Relaxed point defects in Rb2TiI6 (Fm-3m)

Each is one defect in a periodic cell, named by the atoms that it adds and removes. Nearby atoms may have rearranged, and its site needn't be the most stable one. Unless it was free, the lattice is the bulk crystal's, which may come from another functional.

One interstitial H atom (HI36Rb12Ti6, charge +1), loosely relaxed in r2SCAN+rVV10:
55
Lattice="11.2779 -5.639 5.639 11.2779 5.639 -5.639 5.639 11.2779 5.639" pbc="T T T"
I 11.301 5.658 -2.865
Rb 14.071 8.665 -2.756
I 19.527 5.641 -0.181
I 8.5 -0.003 0.043
Ti 11.252 -0.034 0.038
I 11.271 2.722 -0.011
I 5.642 2.908 -0.018
I 16.836 2.928 -0.013
I 8.415 5.626 -0.029
I 14.095 5.643 0.022
Ti 5.659 5.652 -0.004
I 16.832 8.401 0.008
I 11.298 8.551 -0.019
I 14.009 11.336 -0.016
Ti 22.322 0.001 0.093
Ti 16.784 5.675 0.114
I 16.876 14.192 0.099
H 3.789 0.012 1.476
Rb 8.534 8.339 2.748
I 11.256 11.277 2.735
Rb 14.137 -2.716 2.759
I 5.457 0.02 2.795
I 11.273 -0.014 2.778
Rb 14.069 2.772 2.848
Rb 8.471 2.865 2.78
I 5.675 5.659 2.751
I 16.899 5.658 2.778
Rb 19.745 8.483 2.802
I 22.542 11.254 2.759
I 16.939 0.056 2.879
Rb 19.738 2.874 2.852
I 11.33 5.609 2.889
I 22.498 5.671 2.856
Rb 14.055 8.503 2.86
I 16.883 11.213 2.91
Rb 19.7 13.896 2.882
Rb 14.058 14.015 2.884
I 14.18 0.004 5.628
I 11.241 2.855 5.628
I 8.534 5.625 5.624
Ti 11.293 5.596 5.64
I 19.79 5.659 5.624
Ti 22.526 5.668 5.625
I 11.278 8.358 5.636
I 22.538 8.41 5.648
I 8.484 11.274 5.632
I 25.344 11.286 5.615
I 11.224 -2.908 5.682
I 16.935 2.765 5.662
I 14.05 5.596 5.728
I 16.884 8.492 5.69
I 19.649 11.248 5.652
Rb 14.093 2.759 8.408
Rb 14.055 8.478 8.378
I 17.105 5.603 8.651

One interstitial H atom (HI36Rb12Ti6, charge -1), relaxed in r2SCAN+rVV10:
55
Lattice="11.2779 -5.639 5.639 11.2779 5.639 -5.639 5.639 11.2779 5.639" pbc="T T T"
Rb 13.974 2.944 -2.944
I 11.246 5.675 -2.889
Rb 8.541 2.841 -2.841
Rb 14.074 8.382 -2.837
I 2.741 0.037 -0.036
I 8.535 -0.002 0.003
Ti 11.289 -0.002 0.002
I 14.027 0.008 -0.006
I 11.286 2.754 0.005
I 5.637 2.885 -0.003
I 16.905 2.885 -0.001
Ti 5.641 5.634 0
I 8.389 5.63 -0.006
I 14.166 5.639 -0.007
Ti 16.913 5.621 -0.015
I 19.66 5.631 0.017
I 16.915 8.385 -0.007
I 11.275 8.528 0.004
Ti 11.277 11.281 0.005
I 14.025 11.283 0.007
I 16.879 14.176 -0.038
I 19.651 -0.12 0.123
I 16.911 5.641 2.744
I 11.285 -0.004 2.756
Rb 19.807 2.745 2.804
Rb 8.454 2.834 2.811
Rb 14.101 2.813 2.837
I 5.634 5.633 2.752
Rb 19.739 8.443 2.825
Rb 14.094 8.469 2.802
I 11.279 11.283 2.753
I 22.543 11.285 2.754
Rb 8.565 -2.921 2.925
Rb 14.063 -2.891 2.894
I 5.654 -0.013 2.883
I 16.853 -0.04 2.894
I 11.273 5.648 2.887
I 22.589 5.7 2.902
Rb 8.432 8.481 2.893
I 16.924 11.276 2.885
H 10.195 -4.561 4.563
Ti 11.143 -5.498 5.505
I 16.958 2.739 5.584
I 11.268 2.897 5.637
I 14.02 5.622 5.638
I 19.816 5.603 5.575
I 8.522 5.651 5.641
I 16.922 8.522 5.638
I 14.179 0.068 5.678
Ti 11.27 5.659 5.653
I 11.295 8.401 5.651
I 22.492 8.386 5.679
I 11.402 -2.725 5.762
I 17.031 5.525 8.368
Rb 14.167 2.839 8.532

One interstitial H atom (HI36Rb12Ti6, atomic moments summing to 0.9 μB), relaxed in r2SCAN+rVV10:
55
Lattice="11.2779 -5.639 5.639 11.2779 5.639 -5.639 5.639 11.2779 5.639" pbc="T T T"
Rb 14.095 2.856 -2.853
I 11.192 5.68 -2.929
Rb 14.086 8.414 -2.823
H 20.984 1.411 -0.1
I 14.158 5.639 -0.055
I 2.871 0.043 0.024
I 11.31 2.741 -0.046
I 5.712 2.837 -0.002
I 16.925 2.914 0.03
Ti 5.647 5.559 -0.015
I 8.398 5.654 0.043
Ti 16.904 5.672 0.022
I 16.888 8.42 -0.011
I 11.264 8.553 0.012
I 14.069 11.277 0.012
I 17.005 14.035 0.024
I 14.047 -0.027 0.083
I 19.649 5.686 0.069
I 5.561 5.61 2.733
I 11.267 11.33 2.721
I 22.458 11.327 2.71
I 11.213 0.043 2.75
Rb 8.485 2.814 2.8
Rb 14.09 2.821 2.827
I 11.338 5.626 2.839
I 16.848 5.658 2.777
Rb 8.446 8.465 2.797
Rb 14.086 8.46 2.825
Rb 19.767 8.473 2.801
Rb 14.182 14.087 2.822
I 5.692 -0.006 2.9
I 16.988 -0.045 2.872
Rb 19.691 2.886 2.922
I 22.631 5.619 2.859
I 17.005 11.222 2.893
I 14.153 -0.122 5.549
I 8.534 5.565 5.522
I 25.372 11.27 5.529
I 11.124 -2.854 5.563
I 16.875 2.702 5.606
Ti 11.256 5.647 5.591
I 19.842 5.697 5.568
Ti 22.616 5.677 5.615
I 11.251 8.394 5.557
I 22.633 8.438 5.569
Ti 5.804 11.115 5.609
I 14.178 11.295 5.565
Ti 16.945 11.26 5.647
I 11.34 2.876 5.652
I 14.019 5.657 5.683
I 16.921 8.517 5.689
Rb 14.014 8.51 8.332
Rb 14.136 2.788 8.365
Rb 19.749 8.417 8.419
I 16.961 5.585 8.507
